Relaxed structures: amorphous Fe69P25Si6

A learned potential made each cell by melting and quenching, and DFT then relaxed it at 0 K.

A cell of the glass, with its volume free (Fe67P24Si6), relaxed in r2SCAN:
97
Lattice="10.4374 0 0 0 10.4374 0 0 0 10.4374" pbc="T T T"
Fe 1.167 6.607 0.171
Si 6.879 2.954 0.323
Fe 1.513 3.959 0.276
P 10.004 4.931 0.305
Fe 6.64 7.003 0.279
P 9.309 0.488 0.635
Fe 0.981 1.161 0.564
Fe 5.162 4.537 0.718
Fe 4.15 7.437 0.656
Fe 2.231 9.192 0.719
Fe 9.225 2.729 0.846
P 2.881 2.357 0.94
Fe 7.896 5.036 1.11
Fe 9.38 7.065 1.141
P 4.417 10.148 1.142
Fe 8.246 9.181 1.396
Fe 6.799 0.647 1.475
Fe 4.915 2.068 1.933
Fe 2.956 5.187 2.142
P 1.078 7.729 2.081
Fe 5.807 8.536 2.086
Fe 0.513 10.012 2.291
Fe 1.053 2.906 2.437
Fe 0.379 5.307 2.489
Fe 7.052 3.278 2.647
Fe 6.018 5.852 2.602
P 7.688 7.34 2.656
Fe 2.576 1.029 2.941
Fe 8.931 1.174 2.855
P 4.108 7.124 2.892
Fe 3.019 9.036 3.044
P 9.368 3.416 3.123
P 4.722 4.022 3.096
Fe 5.043 0.024 3.346
Fe 9.792 7.611 3.637
P 6.847 1.299 3.727
Fe 8.423 5.424 3.761
Fe 7.399 9.457 3.817
Fe 1.872 6.71 3.937
P 9.615 9.913 4.084
Fe 2.554 3.839 4.163
Fe 0.321 1.869 4.535
Fe 4.708 2.255 4.521
Fe 4.251 5.766 4.588
Fe 6.335 4.492 4.705
Fe 5.073 8.234 4.749
Fe 0.192 4.575 4.854
Fe 8.158 2.761 4.991
Fe 1.246 9.931 5.025
P 2.558 1.752 5.235
P 2.861 8.234 5.323
Fe 3.782 10.32 5.325
P 9.303 6.398 5.69
Fe 6.312 0.584 5.81
Fe 9.093 8.625 5.839
Si 2.277 5.451 5.909
P 6.926 8.729 5.958
Fe 9.362 0.607 6.128
P 6.145 2.92 6.254
P 5.826 5.965 6.294
Fe 0.923 7.365 6.263
Fe 4.305 4.236 6.503
Si 9.888 2.887 6.655
Fe 1.857 3.328 6.687
Fe 8.014 4.762 6.831
Fe 3.927 7.02 6.94
Fe 1.286 1.03 7.032
Fe 4.043 1.562 7.171
Fe 5.166 9.306 7.243
Fe 2.593 9.372 7.239
Fe 10.416 5.114 7.306
Fe 7.826 1.955 7.381
Si 0.047 9.366 7.506
Fe 7.969 9.819 7.797
Fe 6.844 7.261 7.896
P 5.934 0.682 8.238
Fe 2.263 5.379 8.258
Fe 5.989 3.199 8.517
P 3.8 3.509 8.49
P 0.467 7.085 8.48
P 0.705 3.391 8.715
Fe 9.941 1.178 8.75
Fe 4.715 5.6 8.895
P 4.883 7.857 8.935
Fe 8.801 3.59 9.039
Fe 2.584 7.783 9.012
P 1.65 10.298 9.117
Fe 2.4 1.964 9.152
Si 6.945 5.146 9.229
Fe 8.987 6.205 9.226
Fe 3.872 10.019 9.323
Fe 7.629 1.129 9.637
Si 8.242 8.356 9.6
Fe 6.166 9.452 9.914
Fe 10.421 8.976 10.012
Fe 4.87 1.66 10.05
P 3.089 5.553 10.379

A cell of the glass, with its volume free (Fe71P26Si6), relaxed in r2SCAN:
103
Lattice="10.6366 0 0 0 10.6366 0 0 0 10.6366" pbc="T T T"
P 3.283 6.838 0.122
Fe 1.096 7.991 0.142
Fe 9.926 10.23 0.244
Fe 9.251 7.803 0.319
P 7.745 5.931 0.417
P 7.618 9.345 0.353
Fe 1.856 3.231 0.46
Fe 10.139 5.097 0.475
Fe 5.482 5.35 0.54
Fe 3.612 9.234 0.607
Fe 5.631 2.736 0.677
P 7.994 2.691 0.887
Fe 1.277 0.852 1.073
P 4.953 0.596 1.251
P 3.727 4.013 1.305
Fe 7.229 0.667 1.354
Fe 1.761 5.537 1.488
Fe 5.87 9.248 1.755
Si 4.926 7.2 1.903
Fe 9.557 1.15 2.11
Si 0.268 3.161 2.077
P 0.108 7.151 2.068
Fe 3.283 1.84 2.3
Fe 8.678 6.429 2.371
Fe 2.416 7.765 2.356
Fe 8.514 9.221 2.403
Fe 0.302 9.476 2.38
P 2.458 10.136 2.59
Fe 6.421 5.483 2.882
Fe 7.249 2.714 2.956
Fe 4.955 3.546 3.19
Fe 2.369 3.913 3.165
Si 6.988 7.789 3.287
Fe 5.392 0.948 3.43
Fe 0.054 5.185 3.389
P 7.779 0.423 3.456
P 8.458 4.523 3.474
Fe 4.237 8.864 3.513
Fe 1.116 1.204 3.574
Fe 3.814 5.849 3.592
Fe 9.557 2.666 3.972
Fe 9.792 7.933 4.087
Fe 9.744 0.008 4.461
Fe 3.311 0.276 4.597
Fe 1.497 9.365 4.619
P 2.683 7.417 4.679
P 0.968 3.223 4.757
Fe 3.177 2.633 5.101
Fe 7.967 6.288 5.085
P 5.475 9.831 5.131
P 5.465 2.57 5.188
Si 5.457 5.196 5.173
Fe 7.935 9.079 5.199
Fe 7.312 3.776 5.295
Fe 5.833 7.55 5.294
Fe 1.79 5.309 5.351
Fe 6.962 0.889 5.466
P 10.332 6.291 5.559
Fe 9.797 4.15 5.813
P 8.873 1.951 5.951
Fe 0.62 1.287 6.078
Fe 3.709 8.875 6.203
P 10.592 9.554 6.235
Fe 3.832 6.378 6.343
Fe 4.692 0.904 6.561
Fe 1.415 7.676 6.638
Fe 9.546 7.793 6.943
Fe 1.474 3.372 7.009
Fe 4.376 3.8 6.966
P 7.412 7.483 7.099
Fe 2.056 10.259 7.144
Fe 8.721 10.628 7.141
Fe 6.2 9.288 7.226
Fe 6.406 5.476 7.369
P 2.95 1.782 7.512
Fe 6.907 2.799 7.49
P 8.462 4.601 7.596
P 2.465 5.29 7.612
Fe 0.039 5.45 7.707
P 4.831 7.708 7.82
Fe 9.621 2.676 7.948
P 6.581 0.57 7.975
Fe 0.171 9.392 8.508
Fe 4.071 10.121 8.56
Fe 2.726 8.041 8.747
P 9.841 0.697 8.941
Fe 5.05 1.982 8.871
Fe 4.188 5.924 8.908
Fe 8.382 6.416 8.903
Fe 8.225 8.939 8.851
Fe 1.268 1.52 8.959
P 10.439 7.265 9.009
P 5.507 4.183 9.115
Fe 3.157 3.535 9.157
Si 0.621 3.791 9.236
Fe 1.592 5.869 9.544
Fe 7.833 1.456 9.571
Fe 7.68 4.048 9.73
Si 1.913 10.06 9.789
Fe 5.911 10.398 9.992
Fe 5.572 7.969 10.067
Fe 3.411 1.193 10.374
Fe 10.016 2.46 10.611

A cell of the glass, with its volume free (Fe67P24Si6), relaxed in r2SCAN:
97
Lattice="10.4593 0 0 0 10.4593 0 0 0 10.4593" pbc="T T T"
Fe 7.52 7.527 0.113
Fe 3.361 2.334 0.244
P 5.604 1.952 0.273
P 1.069 7.956 0.344
P 5.039 8.438 0.294
P 6.665 5.479 0.647
Fe 7.402 3.365 0.723
Fe 4.434 0.132 0.865
Fe 1.567 10.346 0.961
Fe 7.541 0.945 1.12
P 1.015 2.065 1.247
Fe 4.675 4.378 1.312
Fe 1.482 5.972 1.384
Fe 3.105 8.01 1.417
P 8.15 9.236 1.555
Fe 10.058 4.037 1.666
Fe 5.305 6.822 1.847
Fe 10.065 8.196 1.958
Fe 9.749 0.576 2.141
Fe 2.345 3.866 2.081
P 10.023 6.078 2.467
Fe 7.754 6.946 2.531
Fe 5.989 9.104 2.452
Fe 2.888 1.579 2.602
Fe 5.782 2.34 2.566
P 3.107 9.84 2.636
Si 8.342 2.614 2.733
Fe 6.783 4.69 2.808
Si 3.362 6.034 2.869
Fe 0.247 2.546 3.434
Fe 1.706 7.813 3.551
P 0.192 9.531 3.626
Fe 4.707 0.394 3.838
Fe 7.295 0.762 3.876
Fe 9.073 4.615 3.886
Fe 8.435 9.108 3.887
Fe 4.316 3.922 4.04
Fe 1.247 5.074 4.019
Fe 5.553 6.574 4.193
Fe 3.951 8.453 4.219
P 2.249 2.908 4.293
Fe 9.703 7.094 4.4
Fe 2.086 0.023 4.709
Fe 9.68 0.893 4.769
P 7.723 6.145 4.766
P 5.692 2.097 4.913
Fe 6.205 9.151 4.955
Fe 6.915 4.039 5.116
Fe 3.14 6.428 5.162
P 9.274 3.052 5.462
P 1.035 6.832 5.635
Fe 3.562 1.768 5.765
Fe 10.337 9.058 5.834
P 4.764 5.225 5.909
P 8.158 10.143 5.96
Fe 0.942 2.457 6.144
Fe 2.662 4.183 6.119
Fe 10.229 5.062 6.221
Fe 7.849 7.833 6.238
Si 4.291 10.027 6.203
Fe 7.548 1.897 6.3
Fe 2.322 8.595 6.415
Fe 4.895 7.625 6.626
Fe 5.121 3.235 6.863
Fe 6.62 5.84 6.934
Fe 2.112 0.467 7.236
Fe 9.63 0.781 7.427
Fe 6.465 9.97 7.427
P 7.16 3.775 7.571
Fe 0.341 7.153 7.752
Fe 9.381 3.393 7.855
Fe 3.767 5.304 7.914
Si 1.221 4.697 7.958
P 0.423 9.446 7.965
Fe 4.842 1.212 8.136
P 8.737 6.594 8.09
P 3.172 7.436 8.158
Fe 2.952 2.816 8.256
Fe 8.736 8.835 8.264
Si 6.56 7.827 8.381
Si 0.767 2.069 8.504
Fe 4.453 9.261 8.624
Fe 7.071 2.108 9.002
P 8.363 0.391 9.21
Fe 7.659 5.145 9.197
Fe 2.026 8.971 9.213
Fe 5.278 3.838 9.316
P 2.965 0.46 9.467
Fe 1.911 6.31 9.484
Fe 5.097 6.425 9.617
Fe 6.641 9.792 9.996
Fe 1.06 3.733 10.106
P 9.262 4.085 10.061
P 3.136 4.591 10.108
Fe 9.673 1.855 10.218
Fe 9.948 9.595 10.246
Fe 9.818 6.403 10.317

A cell of the glass, with its volume free (Fe71P26Si6), relaxed in r2SCAN:
103
Lattice="10.6195 0 0 0 10.6195 0 0 0 10.6195" pbc="T T T"
Fe 7.513 7.504 0.02
P 9.963 7.103 0.131
Fe 3.246 7.781 0.135
Fe 0.767 9.067 0.083
Fe 8.533 1.613 0.392
Fe 0.423 2.433 0.38
Fe 0.356 5.11 0.405
Fe 6.345 3.118 0.532
Si 2.657 5.58 0.459
P 7.283 5.369 0.696
P 10.422 0.341 0.859
Fe 5.088 5.943 0.938
Fe 6.464 0.559 1.081
Fe 4.291 1.984 1.127
Fe 8.82 3.803 1.112
Fe 5.231 8.692 1.078
Fe 2.022 0.709 1.529
Fe 1.165 7.161 1.623
P 7.349 9.097 1.6
Fe 2.325 3.496 1.769
Fe 9.413 8.311 1.799
Si 2.619 9.052 1.873
P 4.485 0.019 2.038
P 0.147 3.796 2.207
Si 4.565 3.998 2.265
Fe 9.297 5.889 2.421
Fe 7.014 6.966 2.465
Fe 8.585 0.004 2.558
Si 7.696 2.179 2.642
Fe 6.883 4.414 2.626
Fe 10.303 1.672 2.788
Fe 3.257 6.022 2.769
Fe 0.497 9.707 2.811
P 4.91 7.454 2.902
Fe 0.978 5.473 3.433
Fe 5.994 9.476 3.399
P 1.996 1.73 3.546
Fe 5.418 1.611 3.56
P 10.549 7.532 3.569
Fe 3.168 10.359 3.742
Fe 9.285 3.78 3.884
Fe 2.127 7.887 4.006
Fe 8.398 8.438 4.01
Fe 2.884 3.727 4.256
Fe 5.195 5.363 4.257
P 7.712 5.546 4.329
P 9.809 0.103 4.454
Fe 7.444 0.601 4.747
Fe 6.977 3.197 4.735
Fe 4.382 7.928 4.993
Fe 0.393 2.035 5.186
Fe 9.64 6.43 5.249
P 4.82 3.216 5.281
Fe 2.655 5.802 5.31
Fe 0.264 8.925 5.343
Si 0.332 4.47 5.46
P 6.576 8.925 5.513
P 2.71 9.44 5.632
Fe 4.887 10.505 5.618
Fe 3.114 1.591 5.689
Fe 6.851 6.761 5.938
Fe 8.62 4.424 6.202
Fe 8.642 8.484 6.545
Fe 9.622 0.436 6.607
Si 7.976 2.131 6.638
P 4.742 6.325 6.563
Fe 6.368 4.488 6.85
Fe 1.82 3.437 6.861
Fe 5.609 2.013 6.969
P 0.112 7.382 6.988
Fe 2.295 7.811 7.043
Fe 6.964 10.461 7.062
P 1.173 1.165 7.345
Fe 10.133 2.88 7.292
Fe 4.029 4.282 7.276
Fe 4.928 8.429 7.428
P 2.046 5.632 7.532
Fe 2.918 10.328 7.553
P 8.067 6.141 7.707
Fe 10.39 5.274 7.875
Fe 0.424 9.47 7.954
P 4.974 0.131 8.113
Fe 3.418 2.03 8.307
P 8.607 9.888 8.357
P 5.64 3.266 8.808
Fe 7.908 3.397 8.771
Fe 9.431 7.798 8.755
Fe 3.769 6.244 8.898
Fe 9.845 1.151 9.006
P 2.442 8.894 9.061
Fe 6.927 1.232 9.227
Fe 6.199 5.445 9.219
Fe 1.786 4.122 9.269
Fe 1.274 6.884 9.408
P 9.977 3.589 9.538
Fe 6.402 9.556 9.491
Fe 1.49 0.457 9.571
Fe 8.76 5.537 9.744
P 5.36 7.609 9.716
Fe 4.103 3.944 10.21
Fe 3.875 10.499 10.27
P 2.539 2.223 10.421
Fe 8.661 9.844 10.516
